Relaxed surfaces of SnGeO3 (R-3)

Miller indices refer to the conventional cell with roughly a = 5.0 Å, c = 18.9 Å. A slab's termination, or an adsorbate's site, needn't be the most stable one. Unless it was free, the lattice is the bulk crystal's, which may come from another functional.

A (0001) slab with H added as an adsorbate (12 Ge, 1 H, 36 O and 12 Sn atoms, net moment 1 μB), relaxed in RPBE with the first 33 atoms held:
61
Lattice="0 8.5281 0 -7.3855 4.264 0 0 0 25.7551" pbc="T T F"
Sn 0 0 4.502
Sn -2.462 4.264 4.502
Sn -4.924 8.528 4.502
O -0.898 1.555 5.7
O -3.36 2.709 5.7
O -5.59 4.264 5.7
O -0.666 4.264 5.7
O -3.36 5.819 5.7
O -5.822 6.973 5.7
O -0.898 6.973 5.7
O -3.128 8.528 5.7
O -5.822 10.083 5.7
Ge -2.462 1.421 6.786
Ge -4.924 2.843 6.786
Ge 0 2.843 6.786
Ge -4.924 5.685 6.786
Ge 0 5.685 6.786
Ge -2.462 7.107 6.786
O -1.564 2.709 7.871
O -4.258 4.264 7.871
O -6.488 5.819 7.871
O -1.564 5.819 7.871
O -4.026 6.973 7.871
O -6.719 8.528 7.871
O -1.796 8.528 7.871
O -4.026 10.083 7.871
O -6.488 11.237 7.871
Sn 0 0 9.069
Sn -2.462 4.264 9.069
Sn -4.924 8.528 9.069
Sn -4.924 2.843 14.186
Sn 0 2.843 14.186
Sn -2.462 7.107 14.186
O -0.897 1.28 15.371
O -3.133 2.842 15.388
O -5.815 4.398 15.385
O -0.897 4.405 15.372
O -3.362 5.549 15.394
O -5.586 7.106 15.38
O -0.664 7.106 15.371
O -3.362 8.663 15.393
O -5.815 9.815 15.385
Ge -2.452 1.42 16.461
Ge -2.452 4.265 16.463
Ge -4.928 5.687 16.473
Ge -4.928 8.525 16.472
Ge -7.382 9.952 16.469
Ge -7.381 12.789 16.469
O -1.779 2.842 17.528
O -6.49 5.556 17.548
O -6.49 8.656 17.548
O -1.564 8.664 17.549
O -6.726 11.371 17.545
O -4.02 4.398 17.572
O -1.564 5.549 17.55
O -4.256 7.106 17.556
O -4.019 9.814 17.571
Sn -4.832 2.841 18.743
Sn -0.007 2.843 18.76
Sn -2.45 7.107 18.756
H -3.463 2.854 20.02

A (0001) slab (12 Ge, 36 O and 12 Sn atoms), relaxed in RPBE with the first 33 atoms held:
60
Lattice="0 8.5281 0 -7.3855 4.264 0 0 0 25.7551" pbc="T T F"
Sn 0 0 4.502
Sn -2.462 4.264 4.502
Sn -4.924 8.528 4.502
O -0.898 1.555 5.7
O -3.36 2.709 5.7
O -5.59 4.264 5.7
O -0.666 4.264 5.7
O -3.36 5.819 5.7
O -5.822 6.973 5.7
O -0.898 6.973 5.7
O -3.128 8.528 5.7
O -5.822 10.083 5.7
Ge -2.462 1.421 6.786
Ge -4.924 2.843 6.786
Ge 0 2.843 6.786
Ge -4.924 5.685 6.786
Ge 0 5.685 6.786
Ge -2.462 7.107 6.786
O -1.564 2.709 7.871
O -4.258 4.264 7.871
O -6.488 5.819 7.871
O -1.564 5.819 7.871
O -4.026 6.973 7.871
O -6.719 8.528 7.871
O -1.796 8.528 7.871
O -4.026 10.083 7.871
O -6.488 11.237 7.871
Sn 0 0 9.069
Sn -2.462 4.264 9.069
Sn -4.924 8.528 9.069
Sn -4.924 2.843 14.186
Sn 0 2.843 14.186
Sn -2.462 7.107 14.186
O -0.896 1.287 15.384
O -3.127 2.843 15.383
O -5.82 4.398 15.384
O -0.896 4.398 15.384
O -3.358 5.551 15.383
O -5.588 7.107 15.382
O -0.665 7.107 15.385
O -3.358 8.662 15.383
O -5.82 9.816 15.384
Ge -2.46 1.421 16.468
Ge -7.384 4.264 16.47
Ge -2.46 4.264 16.468
Ge -4.923 5.686 16.468
Ge -4.923 8.528 16.468
Ge -7.384 9.95 16.47
O -1.795 2.843 17.554
O -4.024 4.399 17.553
O -6.486 5.552 17.553
O -1.562 5.552 17.554
O -4.256 7.107 17.553
O -6.486 8.661 17.553
O -1.562 8.662 17.554
O -4.024 9.815 17.553
O -6.717 11.371 17.555
Sn -4.919 2.843 18.752
Sn -7.384 7.107 18.752
Sn -2.461 7.107 18.752

A (0001) slab with CO added as an adsorbate (1 C, 12 Ge, 37 O and 12 Sn atoms), relaxed in r2SCAN+rVV10 with the first 30 atoms held:
62
Lattice="0 8.5281 0 -7.3855 4.264 0 0 0 25.6336" pbc="T T F"
Sn 0 0 5.88
Sn -2.462 4.264 5.88
Sn -4.924 8.528 5.88
O -0.894 1.55 7.041
O -3.357 2.714 7.041
O -5.596 4.263 7.041
O -0.672 4.263 7.041
O -3.356 5.814 7.041
O -5.819 6.978 7.041
O -0.895 6.978 7.041
O -3.134 8.527 7.041
O -5.818 10.078 7.041
Ge -2.462 1.421 8.081
Ge -4.924 2.843 8.084
Ge 0 2.843 8.084
Ge -4.924 5.685 8.081
Ge 0 5.685 8.081
Ge -2.462 7.107 8.084
O -1.568 2.713 9.123
O -4.251 4.266 9.123
O -6.489 5.813 9.123
O -1.566 5.813 9.123
O -4.03 6.977 9.123
O -6.713 8.53 9.123
O -1.79 8.53 9.123
O -4.028 10.077 9.123
O -6.492 11.241 9.123
Sn 0 0 10.283
Sn -2.462 4.264 10.283
Sn -4.924 8.528 10.283
Sn -4.927 2.853 12.849
Sn -7.384 7.118 12.849
Sn -2.462 7.113 12.849
O -0.897 1.303 14.004
O -3.135 2.851 14.004
O -5.818 4.403 14.012
O -0.894 4.404 14.009
O -3.36 5.567 14.012
O -5.596 7.114 14.012
O -0.672 7.114 14.009
O -3.356 8.666 14.004
O -5.822 9.831 14.009
Ge -0.001 0.011 15.047
Ge -2.463 1.431 15.044
Ge -2.464 4.273 15.047
Ge -4.923 8.537 15.047
Ge -4.925 5.695 15.057
Ge -0.001 5.695 15.052
O -1.792 2.852 16.086
O -4.03 4.398 16.092
O -6.495 5.568 16.091
O -1.569 5.564 16.093
O -4.249 7.118 16.091
O -6.489 8.666 16.093
O -1.567 8.667 16.086
O -4.029 9.829 16.086
O -6.715 11.382 16.094
Sn -2.461 7.118 17.25
Sn -4.923 2.85 17.25
Sn -0.003 2.852 17.25
C -4.924 5.698 19.379
O -4.908 5.709 20.507

A (0001) slab with CO added as an adsorbate (1 C, 12 Ge, 37 O and 12 Sn atoms), relaxed in HSE06+D4 with the first 30 atoms held:
62
Lattice="0 8.5281 0 -7.3855 4.264 0 0 0 25.6336" pbc="T T F"
Sn 0 0 5.88
Sn -2.462 4.264 5.88
Sn -4.924 8.528 5.88
O -0.894 1.55 7.041
O -3.357 2.714 7.041
O -5.596 4.263 7.041
O -0.672 4.263 7.041
O -3.356 5.814 7.041
O -5.819 6.978 7.041
O -0.895 6.978 7.041
O -3.134 8.527 7.041
O -5.818 10.078 7.041
Ge -2.462 1.421 8.081
Ge -4.924 2.843 8.084
Ge 0 2.843 8.084
Ge -4.924 5.685 8.081
Ge 0 5.685 8.081
Ge -2.462 7.107 8.084
O -1.568 2.713 9.123
O -4.251 4.266 9.123
O -6.489 5.813 9.123
O -1.566 5.813 9.123
O -4.03 6.977 9.123
O -6.713 8.53 9.123
O -1.79 8.53 9.123
O -4.028 10.077 9.123
O -6.492 11.241 9.123
Sn 0 0 10.283
Sn -2.462 4.264 10.283
Sn -4.924 8.528 10.283
Sn -4.925 2.848 12.806
Sn -7.384 7.112 12.806
Sn -2.461 7.11 12.806
O -0.896 1.297 13.955
O -3.133 2.846 13.955
O -5.817 4.399 13.959
O -0.893 4.399 13.959
O -3.358 5.561 13.959
O -5.595 7.11 13.959
O -0.671 7.109 13.959
O -3.356 8.663 13.955
O -5.82 9.826 13.959
Ge 0 0.005 14.99
Ge -2.462 1.426 14.989
Ge -2.462 4.268 14.99
Ge -4.923 5.69 14.995
Ge 0 5.69 14.994
Ge -4.923 8.533 14.99
O -1.791 2.847 16.025
O -4.028 4.395 16.026
O -6.493 5.562 16.026
O -1.567 5.56 16.029
O -4.249 7.113 16.026
O -6.489 8.661 16.029
O -1.566 8.662 16.025
O -4.028 9.824 16.025
O -6.714 11.377 16.029
Sn -4.923 2.848 17.183
Sn 0 2.846 17.183
Sn -2.462 7.112 17.183
C -4.922 5.694 19.483
O -4.922 5.697 20.606
